Relaxed structures from a DFT study of these cases:
- a single Cu adatom on θ-TaN(0001), with a full layer of NH in the places of the next N
- a 2-atom Cu cluster on θ-TaN(0001), with a full layer of NH in the places of the next N
- a 3-atom Cu cluster on θ-TaN(0001), with a full layer of NH in the places of the next N
- a 4-atom Cu cluster on θ-TaN(0001), with a full layer of NH in the places of the next N
- a 5-atom Cu cluster on θ-TaN(0001), with a full layer of NH in the places of the next N
- a 6-atom Cu cluster on θ-TaN(0001), with a full layer of NH in the places of the next N

They can include metastable forms and reference structures, such as a clean host or a free molecule. Learned potentials proposed many of the starting structures, and made any amorphous part.

A slab (Cu5H12N48Ta48), relaxed in PBEsol with the first 36 atoms held:
113
Lattice="10.1499 0 0 -5.0749 8.79 0 0 0 29.4" pbc="T T F"
Ta 0 0 2
Ta 5.075 0 2
Ta 2.537 1.465 2
Ta 7.612 1.465 2
Ta 0 2.93 2
Ta 5.075 2.93 2
Ta -2.538 4.395 2
Ta 2.537 4.395 2
Ta 0 5.86 2
Ta 5.075 5.86 2
Ta -2.538 7.325 2
Ta 2.537 7.325 2
N 3.383 0 3.44
N 8.458 0 3.44
N 0.846 1.465 3.44
N 5.921 1.465 3.44
N -1.692 2.93 3.44
N 3.383 2.93 3.44
N 0.846 4.395 3.44
N 5.921 4.395 3.44
N -1.692 5.86 3.44
N 3.383 5.86 3.44
N -4.229 7.325 3.44
N 0.846 7.325 3.44
Ta 0 0 4.88
Ta 5.075 0 4.88
Ta 2.537 1.465 4.88
Ta 7.612 1.465 4.88
Ta 0 2.93 4.88
Ta 5.075 2.93 4.88
Ta -2.538 4.395 4.88
Ta 2.537 4.395 4.88
Ta 0 5.86 4.88
Ta 5.075 5.86 4.88
Ta -2.538 7.325 4.88
Ta 2.537 7.325 4.88
N 8.458 0 6.308
N 0.846 1.465 6.308
N 5.921 1.465 6.308
N -1.692 2.931 6.308
N 3.382 2.929 6.308
N 0.846 4.395 6.308
N 5.92 4.396 6.309
N -1.692 5.861 6.309
N 3.384 5.86 6.309
N -4.229 7.324 6.309
N 0.847 7.325 6.308
N -1.692 8.789 6.31
Ta 2.534 1.461 7.758
Ta 7.611 1.467 7.756
Ta -0.002 2.932 7.756
Ta 5.072 2.929 7.757
Ta -2.54 4.399 7.759
Ta 2.539 4.394 7.758
Ta 0.002 5.862 7.757
Ta 5.076 5.86 7.761
Ta -2.538 7.324 7.761
Ta 2.542 7.326 7.758
Ta -5.074 8.789 7.755
Ta 0 8.788 7.758
N 8.463 0.004 9.156
N 0.84 1.463 9.156
N 5.918 1.464 9.155
N -1.697 2.939 9.156
N 3.378 2.922 9.157
N 0.847 4.396 9.155
N 5.913 4.4 9.166
N -1.693 5.869 9.166
N 3.396 5.86 9.167
N -4.226 7.32 9.172
N 0.855 7.325 9.157
N -1.699 8.778 9.167
Ta -0.004 0.007 10.6
Ta 2.525 1.455 10.618
Ta 7.611 1.473 10.612
Ta -0.007 2.935 10.612
Ta 5.063 2.924 10.607
Ta -2.546 4.408 10.612
Ta 2.541 4.387 10.611
Ta 0.011 5.867 10.607
Ta 5.069 5.858 10.639
Ta -2.533 7.328 10.639
Ta 2.552 7.33 10.617
Ta 0.004 8.783 10.611
N 8.457 0.009 11.848
N 0.837 1.47 11.848
N 5.922 1.465 11.842
N -1.694 2.933 11.843
N 3.379 2.925 11.842
N 0.844 4.394 11.842
N 0.852 7.325 11.842
N 3.406 0.029 11.882
N 5.933 4.349 11.887
N -1.66 5.825 11.887
N 3.346 5.855 11.881
N -4.226 7.318 11.995
H -4.645 8.045 12.623
H 8.409 0.02 12.869
H 3.534 0.216 12.888
H 0.852 1.517 12.869
H 5.916 1.452 12.863
H 8.461 2.924 12.864
H 3.403 2.971 12.864
H 6.053 4.021 12.86
H 0.858 4.391 12.863
H -1.434 5.558 12.86
H 3.116 5.837 12.887
H 0.8 7.327 12.864
Cu 5.247 5.878 13.305
Cu -2.642 7.18 13.306
Cu 6.429 6.44 15.258
Cu 4.496 5.18 15.356
Cu -1.663 7.482 15.357

A slab (Cu5H12N48Ta48, net moment 2 μB), relaxed in r2SCAN+rVV10 with the first 36 atoms held:
113
Lattice="10.1499 0 0 -5.0749 8.79 0 0 0 29.4" pbc="T T F"
Ta 0 0 2
Ta 5.075 0 2
Ta 2.537 1.465 2
Ta 7.612 1.465 2
Ta 0 2.93 2
Ta 5.075 2.93 2
Ta -2.538 4.395 2
Ta 2.537 4.395 2
Ta 0 5.86 2
Ta 5.075 5.86 2
Ta -2.538 7.325 2
Ta 2.537 7.325 2
N 3.383 0 3.44
N 8.458 0 3.44
N 0.846 1.465 3.44
N 5.921 1.465 3.44
N -1.692 2.93 3.44
N 3.383 2.93 3.44
N 0.846 4.395 3.44
N 5.921 4.395 3.44
N -1.692 5.86 3.44
N 3.383 5.86 3.44
N -4.229 7.325 3.44
N 0.846 7.325 3.44
Ta 0 0 4.88
Ta 5.075 0 4.88
Ta 2.537 1.465 4.88
Ta 7.612 1.465 4.88
Ta 0 2.93 4.88
Ta 5.075 2.93 4.88
Ta -2.538 4.395 4.88
Ta 2.537 4.395 4.88
Ta 0 5.86 4.88
Ta 5.075 5.86 4.88
Ta -2.538 7.325 4.88
Ta 2.537 7.325 4.88
N 8.459 -0.001 6.315
N 0.845 1.465 6.315
N 5.92 1.464 6.314
N -1.692 2.93 6.314
N 3.382 2.931 6.314
N 0.845 4.396 6.314
N 5.92 4.395 6.315
N -1.692 5.861 6.315
N 3.383 5.86 6.314
N -4.228 7.325 6.316
N 0.845 7.326 6.316
N -1.691 8.789 6.315
Ta 0.004 0.001 7.77
Ta 5.073 0 7.771
Ta 2.54 1.464 7.767
Ta 7.612 1.463 7.769
Ta 0 2.931 7.768
Ta 5.072 2.926 7.768
Ta 2.536 4.397 7.768
Ta 7.61 4.394 7.768
Ta -0.002 5.864 7.77
Ta 5.076 5.858 7.769
Ta -2.536 7.325 7.774
Ta 2.538 7.327 7.768
N 8.465 0.004 9.173
N 0.85 1.468 9.172
N 5.916 1.456 9.181
N 3.377 2.93 9.174
N 8.454 2.925 9.173
N 0.844 4.404 9.174
N 5.917 4.389 9.172
N -1.7 5.864 9.184
N 3.382 5.858 9.173
N -4.212 7.324 9.186
N 0.843 7.334 9.181
N -1.687 8.786 9.187
Ta 0.024 0.017 10.644
Ta 2.538 1.472 10.626
Ta 7.617 1.455 10.634
Ta 0.009 2.925 10.635
Ta 5.06 2.92 10.638
Ta 2.532 4.398 10.638
Ta 7.587 4.384 10.629
Ta 5.084 5.838 10.638
Ta -0.002 5.885 10.635
Ta 2.53 7.334 10.632
Ta 5.076 0.008 10.665
Ta -2.543 7.323 10.665
N 0.849 1.473 11.875
N 5.948 1.5 11.928
N -1.683 2.937 11.866
N 3.376 2.936 11.876
N 0.831 4.4 11.866
N 5.917 4.387 11.87
N -1.667 5.804 11.916
N 3.384 5.873 11.865
N 0.879 7.298 11.906
N 5.876 7.316 11.891
N 3.399 8.779 11.864
N -1.684 8.781 12.027
H 2.982 0.674 12.683
H -1.584 5.387 12.848
H 0.786 1.484 12.886
H 6.141 1.836 12.874
H -1.673 2.932 12.88
H 3.391 2.982 12.888
H 0.82 4.395 12.879
H 5.937 4.447 12.882
H 3.403 5.895 12.878
H 1.04 7.012 12.872
H 5.731 7.311 12.898
H 3.36 8.762 12.879
Cu 5.116 0.054 13.338
Cu -2.095 7.319 13.369
Cu -0.935 7.955 15.293
Cu 6.155 0.292 15.368
Cu -2.81 6.592 15.418

A slab (Cu5H12N48Ta48, net moment 0.6 μB), relaxed in RPBE with the first 36 atoms held:
113
Lattice="10.1499 0 0 -5.0749 8.79 0 0 0 29.4" pbc="T T F"
Ta 0 0 2
Ta 5.075 0 2
Ta 2.537 1.465 2
Ta 7.612 1.465 2
Ta 0 2.93 2
Ta 5.075 2.93 2
Ta -2.538 4.395 2
Ta 2.537 4.395 2
Ta 0 5.86 2
Ta 5.075 5.86 2
Ta -2.538 7.325 2
Ta 2.537 7.325 2
N 3.383 0 3.44
N 8.458 0 3.44
N 0.846 1.465 3.44
N 5.921 1.465 3.44
N -1.692 2.93 3.44
N 3.383 2.93 3.44
N 0.846 4.395 3.44
N 5.921 4.395 3.44
N -1.692 5.86 3.44
N 3.383 5.86 3.44
N -4.229 7.325 3.44
N 0.846 7.325 3.44
Ta 0 0 4.88
Ta 5.075 0 4.88
Ta 2.537 1.465 4.88
Ta 7.612 1.465 4.88
Ta 0 2.93 4.88
Ta 5.075 2.93 4.88
Ta -2.538 4.395 4.88
Ta 2.537 4.395 4.88
Ta 0 5.86 4.88
Ta 5.075 5.86 4.88
Ta -2.538 7.325 4.88
Ta 2.537 7.325 4.88
N 3.383 0 6.334
N 8.458 0 6.336
N 0.846 1.465 6.335
N 5.921 1.465 6.335
N -1.692 2.93 6.336
N 3.383 2.93 6.335
N 0.846 4.395 6.335
N 5.92 4.395 6.336
N -1.692 5.86 6.335
N 3.383 5.86 6.336
N -4.23 7.325 6.335
N 0.846 7.325 6.335
Ta -0.001 0 7.814
Ta 5.075 0 7.813
Ta 2.537 1.465 7.814
Ta 7.612 1.465 7.815
Ta 0 2.93 7.815
Ta 5.075 2.93 7.815
Ta -2.538 4.395 7.814
Ta 2.538 4.395 7.815
Ta 0 5.86 7.813
Ta 5.075 5.86 7.815
Ta -2.538 7.325 7.812
Ta 2.537 7.325 7.815
N 3.383 0 9.237
N 8.457 0 9.241
N 0.846 1.464 9.24
N 5.92 1.466 9.239
N -1.692 2.931 9.241
N 3.383 2.929 9.24
N 0.846 4.395 9.24
N 5.921 4.396 9.24
N -1.691 5.86 9.237
N 3.382 5.861 9.241
N -4.23 7.325 9.238
N 0.845 7.325 9.238
Ta 0 -0.001 10.726
Ta 5.076 0 10.72
Ta 2.538 1.463 10.725
Ta 7.612 1.466 10.728
Ta 0.001 2.929 10.727
Ta 5.075 2.93 10.727
Ta -2.538 4.397 10.73
Ta 2.538 4.394 10.728
Ta -0.001 5.86 10.725
Ta 5.074 5.861 10.726
Ta -2.538 7.323 10.719
Ta 2.537 7.327 10.73
N 8.459 0.001 11.982
N 0.846 1.464 11.98
N 5.92 1.464 11.978
N -1.69 2.93 11.983
N 3.384 2.929 11.98
N 0.846 4.394 11.98
N 5.92 4.395 11.982
N -1.689 5.861 11.977
N 3.382 5.859 11.982
N -4.228 7.325 11.976
N 0.843 7.322 11.977
N -1.69 8.787 11.972
H 5.897 1.447 12.997
H 0.858 1.451 12.998
H -1.688 2.937 13.001
H 3.383 2.91 12.998
H 0.834 4.409 12.998
H 5.926 4.399 13
H -1.667 5.901 13.002
H 3.38 5.861 13
H -4.201 7.333 12.995
H 0.802 7.316 12.999
H -1.681 8.762 12.992
H 3.391 8.787 13
Cu -2.407 6.641 15.59
Cu -0.351 7.874 15.62
Cu 2.652 0.194 16.212
Cu 4.672 1.403 16.279
Cu -4.437 7.762 16.251

A slab (Cu5H12N48Ta48, net moment 2 μB), relaxed in r2SCAN+rVV10 with the first 36 atoms held:
113
Lattice="10.1499 0 0 -5.0749 8.79 0 0 0 29.4" pbc="T T F"
Ta 0 0 2
Ta 5.075 0 2
Ta 2.537 1.465 2
Ta 7.612 1.465 2
Ta 0 2.93 2
Ta 5.075 2.93 2
Ta -2.538 4.395 2
Ta 2.537 4.395 2
Ta 0 5.86 2
Ta 5.075 5.86 2
Ta -2.538 7.325 2
Ta 2.537 7.325 2
N 3.383 0 3.44
N 8.458 0 3.44
N 0.846 1.465 3.44
N 5.921 1.465 3.44
N -1.692 2.93 3.44
N 3.383 2.93 3.44
N 0.846 4.395 3.44
N 5.921 4.395 3.44
N -1.692 5.86 3.44
N 3.383 5.86 3.44
N -4.229 7.325 3.44
N 0.846 7.325 3.44
Ta 0 0 4.88
Ta 5.075 0 4.88
Ta 2.537 1.465 4.88
Ta 7.612 1.465 4.88
Ta 0 2.93 4.88
Ta 5.075 2.93 4.88
Ta -2.538 4.395 4.88
Ta 2.537 4.395 4.88
Ta 0 5.86 4.88
Ta 5.075 5.86 4.88
Ta -2.538 7.325 4.88
Ta 2.537 7.325 4.88
N 3.382 0.001 6.315
N 8.458 0 6.314
N 0.847 1.465 6.316
N 5.92 1.466 6.316
N -1.691 2.93 6.315
N 3.383 2.929 6.315
N 0.845 4.395 6.315
N 5.92 4.394 6.315
N -1.692 5.86 6.313
N 3.382 5.86 6.314
N 0.845 7.326 6.314
N 5.92 7.325 6.314
Ta 5.072 0.003 7.77
Ta 2.539 1.465 7.773
Ta 7.613 1.467 7.768
Ta 0.005 2.931 7.769
Ta 5.073 2.93 7.772
Ta 2.539 4.394 7.767
Ta 7.612 4.393 7.769
Ta -0.001 5.862 7.768
Ta 5.072 5.856 7.768
Ta -2.539 7.324 7.768
Ta 2.535 7.327 7.769
Ta -5.074 8.789 7.769
N 3.375 0.002 9.183
N 0.862 1.465 9.186
N 5.919 1.474 9.182
N -1.685 2.934 9.173
N 3.387 2.926 9.188
N 0.851 4.398 9.173
N 5.916 4.386 9.182
N -1.695 5.857 9.172
N 3.377 5.86 9.174
N 0.842 7.334 9.174
N 5.916 7.319 9.173
N 3.383 8.789 9.173
Ta 5.07 0.02 10.636
Ta 7.606 1.474 10.632
Ta 0.024 2.948 10.643
Ta 2.537 4.403 10.626
Ta 7.616 4.386 10.634
Ta 5.062 5.848 10.639
Ta 0.004 5.863 10.636
Ta -2.557 7.315 10.629
Ta 2.53 7.328 10.638
Ta 5.086 8.769 10.638
Ta 2.532 1.462 10.665
Ta 5.076 2.936 10.665
N 8.461 0.011 11.865
N 5.954 1.435 11.908
N 0.8 1.458 11.892
N -1.678 2.921 11.864
N 0.847 4.405 11.876
N 5.946 4.427 11.925
N -1.686 5.861 11.868
N 3.376 5.867 11.875
N 0.837 7.33 11.868
N 5.918 7.317 11.87
N -1.67 8.737 11.919
N 3.388 2.923 12.027
H 2.976 3.602 12.685
H -1.573 8.32 12.848
H 8.481 0.031 12.878
H 6.129 1.159 12.875
H 0.637 1.454 12.897
H 8.436 2.904 12.878
H 0.786 4.408 12.887
H 6.135 4.741 12.879
H -1.683 5.845 12.882
H 3.393 5.917 12.887
H 0.839 7.324 12.882
H -4.22 7.373 12.883
Cu 5.082 2.958 13.34
Cu 2.928 1.45 13.361
Cu 4.074 2.098 15.293
Cu 2.194 0.749 15.411
Cu 6.101 3.204 15.377

A slab (Cu5H12N48Ta48), relaxed in RPBE with the first 36 atoms held:
113
Lattice="10.1499 0 0 -5.0749 8.79 0 0 0 29.4" pbc="T T F"
Ta 0 0 2
Ta 5.075 0 2
Ta 2.537 1.465 2
Ta 7.612 1.465 2
Ta 0 2.93 2
Ta 5.075 2.93 2
Ta -2.538 4.395 2
Ta 2.537 4.395 2
Ta 0 5.86 2
Ta 5.075 5.86 2
Ta -2.538 7.325 2
Ta 2.537 7.325 2
N 3.383 0 3.44
N 8.458 0 3.44
N 0.846 1.465 3.44
N 5.921 1.465 3.44
N -1.692 2.93 3.44
N 3.383 2.93 3.44
N 0.846 4.395 3.44
N 5.921 4.395 3.44
N -1.692 5.86 3.44
N 3.383 5.86 3.44
N -4.229 7.325 3.44
N 0.846 7.325 3.44
Ta 0 0 4.88
Ta 5.075 0 4.88
Ta 2.537 1.465 4.88
Ta 7.612 1.465 4.88
Ta 0 2.93 4.88
Ta 5.075 2.93 4.88
Ta -2.538 4.395 4.88
Ta 2.537 4.395 4.88
Ta 0 5.86 4.88
Ta 5.075 5.86 4.88
Ta -2.538 7.325 4.88
Ta 2.537 7.325 4.88
N 3.382 0.002 6.337
N 8.458 0 6.334
N 0.848 1.465 6.337
N 5.92 1.467 6.337
N -1.691 2.93 6.335
N 3.384 2.929 6.339
N 0.846 4.395 6.335
N 5.92 4.394 6.337
N -1.692 5.86 6.334
N 3.383 5.86 6.335
N 0.845 7.326 6.335
N 5.92 7.324 6.335
Ta 0.001 0 7.813
Ta 5.072 0.004 7.815
Ta 2.539 1.465 7.822
Ta 7.613 1.467 7.812
Ta 0.004 2.93 7.813
Ta 5.074 2.929 7.822
Ta 2.538 4.393 7.813
Ta 7.612 4.393 7.812
Ta -0.001 5.862 7.81
Ta 5.072 5.856 7.812
Ta -2.54 7.325 7.812
Ta 2.535 7.327 7.811
N 8.459 0.002 9.235
N -1.683 2.931 9.237
N 0.851 4.4 9.237
N -1.695 5.86 9.235
N 3.377 5.857 9.238
N 0.84 7.335 9.237
N 5.915 7.317 9.238
N 3.375 0.004 9.251
N 0.861 1.465 9.252
N 5.917 1.476 9.252
N 3.388 2.924 9.261
N 5.914 4.385 9.251
Ta 5.067 0.014 10.724
Ta 7.622 1.473 10.718
Ta 0.015 2.935 10.727
Ta -2.533 4.387 10.717
Ta 2.534 4.401 10.715
Ta -0.002 5.868 10.718
Ta 5.06 5.851 10.724
Ta -2.551 7.318 10.715
Ta 2.53 7.33 10.72
Ta 5.077 8.784 10.72
Ta 2.534 1.462 10.773
Ta 5.078 2.935 10.774
N 5.961 1.429 12.018
N 0.802 1.459 12.009
N -1.684 2.932 11.976
N 0.842 4.406 11.984
N 5.95 4.438 12.035
N -1.69 5.858 11.975
N 3.373 5.869 11.983
N 0.844 7.325 11.977
N 5.915 7.319 11.976
N -1.671 8.738 12.035
N 3.381 8.788 11.976
N 3.392 2.917 12.167
H 2.946 3.632 12.772
H 6.114 1.185 13.001
H 0.629 1.458 13.016
H 8.42 2.937 12.994
H 0.781 4.442 13.001
H 6.142 4.745 12.995
H -1.68 5.837 12.993
H 3.383 5.924 13
H 0.854 7.312 12.995
H -4.227 7.36 12.994
H -1.572 8.347 12.979
H 3.389 8.789 12.994
Cu 2.893 1.482 13.597
Cu 5.048 2.996 13.582
Cu 4.028 2.155 15.616
Cu 2.082 0.79 15.71
Cu 6.114 3.286 15.678

A slab (Cu6H12N48Ta48), relaxed in PBEsol with the first 36 atoms held:
114
Lattice="10.1499 0 0 -5.0749 8.79 0 0 0 29.4" pbc="T T F"
Ta 0 0 2
Ta 5.075 0 2
Ta 2.537 1.465 2
Ta 7.612 1.465 2
Ta 0 2.93 2
Ta 5.075 2.93 2
Ta -2.538 4.395 2
Ta 2.537 4.395 2
Ta 0 5.86 2
Ta 5.075 5.86 2
Ta -2.538 7.325 2
Ta 2.537 7.325 2
N 3.383 0 3.44
N 8.458 0 3.44
N 0.846 1.465 3.44
N 5.921 1.465 3.44
N -1.692 2.93 3.44
N 3.383 2.93 3.44
N 0.846 4.395 3.44
N 5.921 4.395 3.44
N -1.692 5.86 3.44
N 3.383 5.86 3.44
N -4.229 7.325 3.44
N 0.846 7.325 3.44
Ta 0 0 4.88
Ta 5.075 0 4.88
Ta 2.537 1.465 4.88
Ta 7.612 1.465 4.88
Ta 0 2.93 4.88
Ta 5.075 2.93 4.88
Ta -2.538 4.395 4.88
Ta 2.537 4.395 4.88
Ta 0 5.86 4.88
Ta 5.075 5.86 4.88
Ta -2.538 7.325 4.88
Ta 2.537 7.325 4.88
N 3.383 0.001 6.308
N 8.458 0 6.309
N 0.846 1.465 6.308
N 5.921 1.466 6.308
N -1.692 2.929 6.308
N 3.383 2.93 6.309
N 0.846 4.394 6.308
N 5.92 4.395 6.308
N -1.692 5.86 6.307
N 3.382 5.86 6.308
N -4.23 7.325 6.308
N 0.846 7.326 6.308
Ta -0.001 0 7.76
Ta 5.075 0.001 7.757
Ta 2.537 1.465 7.76
Ta 7.612 1.465 7.76
Ta 0 2.929 7.758
Ta 5.074 2.93 7.76
Ta -2.538 4.394 7.755
Ta 2.537 4.395 7.76
Ta 0 5.86 7.755
Ta 5.074 5.86 7.757
Ta -2.538 7.326 7.755
Ta 2.537 7.325 7.76
N -1.692 5.86 9.149
N 3.383 -0.001 9.153
N 8.458 0 9.161
N 0.847 1.463 9.16
N 5.922 1.467 9.16
N -1.692 2.931 9.153
N 3.383 2.93 9.161
N 0.845 4.396 9.153
N 5.921 4.396 9.153
N 3.381 5.86 9.16
N -4.229 7.325 9.153
N 0.845 7.325 9.153
Ta 5.075 0.001 10.614
Ta 2.539 1.463 10.619
Ta 7.614 1.467 10.619
Ta 0 2.929 10.614
Ta 5.075 2.933 10.619
Ta -2.537 4.396 10.606
Ta 2.535 4.394 10.619
Ta -0.001 5.86 10.606
Ta 5.073 5.86 10.614
Ta -2.537 7.324 10.606
Ta 2.535 7.326 10.619
Ta 5.075 8.787 10.619
N 8.458 0 11.847
N 0.847 1.463 11.847
N 5.921 1.466 11.847
N -1.69 2.931 11.839
N 3.383 2.93 11.847
N 0.844 4.394 11.84
N 5.921 4.397 11.839
N -1.692 5.86 11.827
N 3.381 5.86 11.847
N 0.844 7.326 11.84
N 5.92 7.323 11.84
N -1.69 8.789 11.84
H 8.458 0 12.867
H 5.908 1.443 12.87
H 0.833 1.487 12.87
H 3.383 2.93 12.867
H -1.679 3.006 12.875
H 0.774 4.421 12.875
H 5.98 4.444 12.875
H -1.691 5.862 12.865
H 3.408 5.86 12.87
H -4.171 7.276 12.875
H 0.774 7.3 12.875
H -1.677 8.715 12.875
Cu 7.139 3.569 14.583
Cu 0.949 5.862 14.58
Cu -3.014 8.144 14.579
Cu -1.009 4.678 14.887
Cu -3.055 5.857 14.888
Cu -1.012 7.039 14.891

A slab (Cu6H12N48Ta48), relaxed in PBEsol with the first 36 atoms held:
114
Lattice="10.1499 0 0 -5.0749 8.79 0 0 0 29.4" pbc="T T F"
Ta 0 0 2
Ta 5.075 0 2
Ta 2.537 1.465 2
Ta 7.612 1.465 2
Ta 0 2.93 2
Ta 5.075 2.93 2
Ta -2.538 4.395 2
Ta 2.537 4.395 2
Ta 0 5.86 2
Ta 5.075 5.86 2
Ta -2.538 7.325 2
Ta 2.537 7.325 2
N 3.383 0 3.44
N 8.458 0 3.44
N 0.846 1.465 3.44
N 5.921 1.465 3.44
N -1.692 2.93 3.44
N 3.383 2.93 3.44
N 0.846 4.395 3.44
N 5.921 4.395 3.44
N -1.692 5.86 3.44
N 3.383 5.86 3.44
N -4.229 7.325 3.44
N 0.846 7.325 3.44
Ta 0 0 4.88
Ta 5.075 0 4.88
Ta 2.537 1.465 4.88
Ta 7.612 1.465 4.88
Ta 0 2.93 4.88
Ta 5.075 2.93 4.88
Ta -2.538 4.395 4.88
Ta 2.537 4.395 4.88
Ta 0 5.86 4.88
Ta 5.075 5.86 4.88
Ta -2.538 7.325 4.88
Ta 2.537 7.325 4.88
N 3.382 0 6.308
N 8.458 0 6.307
N 0.846 1.466 6.308
N 5.92 1.465 6.308
N -1.692 2.931 6.308
N 3.383 2.93 6.309
N 0.846 4.396 6.308
N 5.921 4.395 6.308
N -1.692 5.86 6.309
N 3.383 5.859 6.308
N -4.229 7.324 6.308
N 0.845 7.325 6.308
Ta 0 0 7.755
Ta 5.074 0 7.757
Ta 2.538 1.465 7.76
Ta 7.612 1.466 7.755
Ta 0 2.931 7.757
Ta 5.074 2.93 7.76
Ta -2.538 4.395 7.76
Ta 2.538 4.395 7.76
Ta 0 5.86 7.76
Ta 5.075 5.859 7.758
Ta -2.538 7.325 7.759
Ta 2.537 7.324 7.755
N 8.457 0 9.15
N 3.381 0 9.159
N 0.845 1.465 9.153
N 5.921 1.465 9.153
N -1.692 2.929 9.153
N 3.383 2.93 9.162
N 0.847 4.397 9.16
N 5.922 4.393 9.16
N -1.692 5.86 9.162
N 3.383 5.861 9.153
N -4.23 7.326 9.153
N 0.846 7.325 9.153
Ta 5.072 -0.001 10.612
Ta 10.148 0 10.605
Ta 2.535 1.466 10.62
Ta 7.612 1.464 10.607
Ta 0.001 2.931 10.614
Ta 5.075 2.928 10.62
Ta -2.536 4.393 10.62
Ta 2.54 4.397 10.62
Ta 0.001 5.862 10.62
Ta 5.076 5.86 10.614
Ta -2.54 7.324 10.619
Ta 2.537 7.326 10.607
N 3.382 -0.001 11.847
N 8.458 0 11.827
N 0.843 1.465 11.84
N 5.918 1.461 11.84
N -1.689 2.929 11.84
N 3.383 2.93 11.847
N 0.846 4.395 11.848
N 5.921 4.394 11.848
N -1.692 5.86 11.847
N 3.386 5.862 11.84
N 0.844 7.328 11.84
N 5.918 7.325 11.84
H 3.409 0 12.869
H 8.458 0 12.865
H 0.778 1.429 12.874
H 5.959 1.395 12.876
H 3.381 2.929 12.868
H 8.496 2.857 12.876
H 0.831 4.365 12.87
H 5.906 4.423 12.87
H -1.693 5.86 12.868
H 3.41 5.936 12.876
H 0.893 7.384 12.876
H 5.854 7.364 12.875
Cu 7.154 2.275 14.496
Cu 2.073 6.505 14.531
Cu 0.966 -0.001 14.632
Cu 9.148 1.179 14.895
Cu 4.074 7.605 14.875
Cu 2.027 8.788 14.874

A slab (Cu6H12N48Ta48), relaxed in PBEsol with the first 36 atoms held:
114
Lattice="10.1499 0 0 -5.0749 8.79 0 0 0 29.4" pbc="T T F"
Ta 0 0 2
Ta 5.075 0 2
Ta 2.537 1.465 2
Ta 7.612 1.465 2
Ta 0 2.93 2
Ta 5.075 2.93 2
Ta -2.538 4.395 2
Ta 2.537 4.395 2
Ta 0 5.86 2
Ta 5.075 5.86 2
Ta -2.538 7.325 2
Ta 2.537 7.325 2
N 3.383 0 3.44
N 8.458 0 3.44
N 0.846 1.465 3.44
N 5.921 1.465 3.44
N -1.692 2.93 3.44
N 3.383 2.93 3.44
N 0.846 4.395 3.44
N 5.921 4.395 3.44
N -1.692 5.86 3.44
N 3.383 5.86 3.44
N -4.229 7.325 3.44
N 0.846 7.325 3.44
Ta 0 0 4.88
Ta 5.075 0 4.88
Ta 2.537 1.465 4.88
Ta 7.612 1.465 4.88
Ta 0 2.93 4.88
Ta 5.075 2.93 4.88
Ta -2.538 4.395 4.88
Ta 2.537 4.395 4.88
Ta 0 5.86 4.88
Ta 5.075 5.86 4.88
Ta -2.538 7.325 4.88
Ta 2.537 7.325 4.88
N 3.382 0 6.307
N 8.457 0 6.31
N 0.846 1.465 6.308
N 5.921 1.466 6.308
N -1.692 2.93 6.31
N 3.383 2.932 6.308
N 0.847 4.395 6.309
N 5.92 4.396 6.309
N -1.692 5.859 6.308
N 3.382 5.862 6.311
N -4.229 7.324 6.308
N 0.847 7.323 6.308
Ta 5.076 0.001 7.75
Ta 0 0.001 7.754
Ta 2.541 1.467 7.755
Ta 7.612 1.465 7.761
Ta 0 2.928 7.758
Ta 5.074 2.933 7.757
Ta 2.538 4.399 7.759
Ta 7.611 4.392 7.76
Ta 0 5.858 7.757
Ta 5.073 5.863 7.759
Ta -2.537 7.322 7.755
Ta 2.534 7.328 7.764
N 8.451 0.005 9.174
N 0.853 1.467 9.156
N 5.922 1.474 9.161
N 3.389 2.936 9.162
N 8.46 2.918 9.168
N 0.845 4.391 9.162
N 5.918 4.393 9.164
N -1.69 5.849 9.161
N 3.371 5.875 9.17
N -4.225 7.326 9.153
N 0.844 7.318 9.16
N -1.688 8.789 9.15
Ta 0.014 0 10.595
Ta 2.552 1.461 10.613
Ta 7.623 1.461 10.636
Ta 0.011 2.918 10.614
Ta 5.065 2.952 10.627
Ta 2.536 4.405 10.621
Ta 7.611 4.386 10.619
Ta 0.001 5.843 10.612
Ta 5.061 5.872 10.614
Ta -2.531 7.323 10.619
Ta -0.004 8.781 10.579
Ta 2.528 7.322 10.657
N 3.39 0.001 11.84
N 0.851 1.461 11.845
N -4.223 7.328 11.841
N 5.887 1.488 11.863
N 3.356 2.933 11.937
N -1.706 2.968 11.941
N 0.841 4.39 11.86
N 5.922 4.45 11.87
N -1.69 5.865 11.852
N 3.39 5.853 11.864
N 0.806 7.373 11.939
N 3.426 8.78 11.892
H 5.395 0.947 12.632
H 0.299 6.969 12.746
H 8.903 0.101 12.838
H 2.862 2.855 12.846
H -1.151 3.215 12.779
H 3.423 0.018 12.869
H 0.849 1.426 12.868
H 0.879 4.426 12.881
H 6.102 4.617 12.876
H -1.74 5.845 12.873
H 3.428 5.812 12.884
H -4.222 7.329 12.863
Cu 7.232 2.084 13.331
Cu 4.858 2.959 13.369
Cu 1.894 8.308 13.364
Cu 5.461 0.941 14.659
Cu 7.718 0.782 15.232
Cu 6.269 3.043 15.256
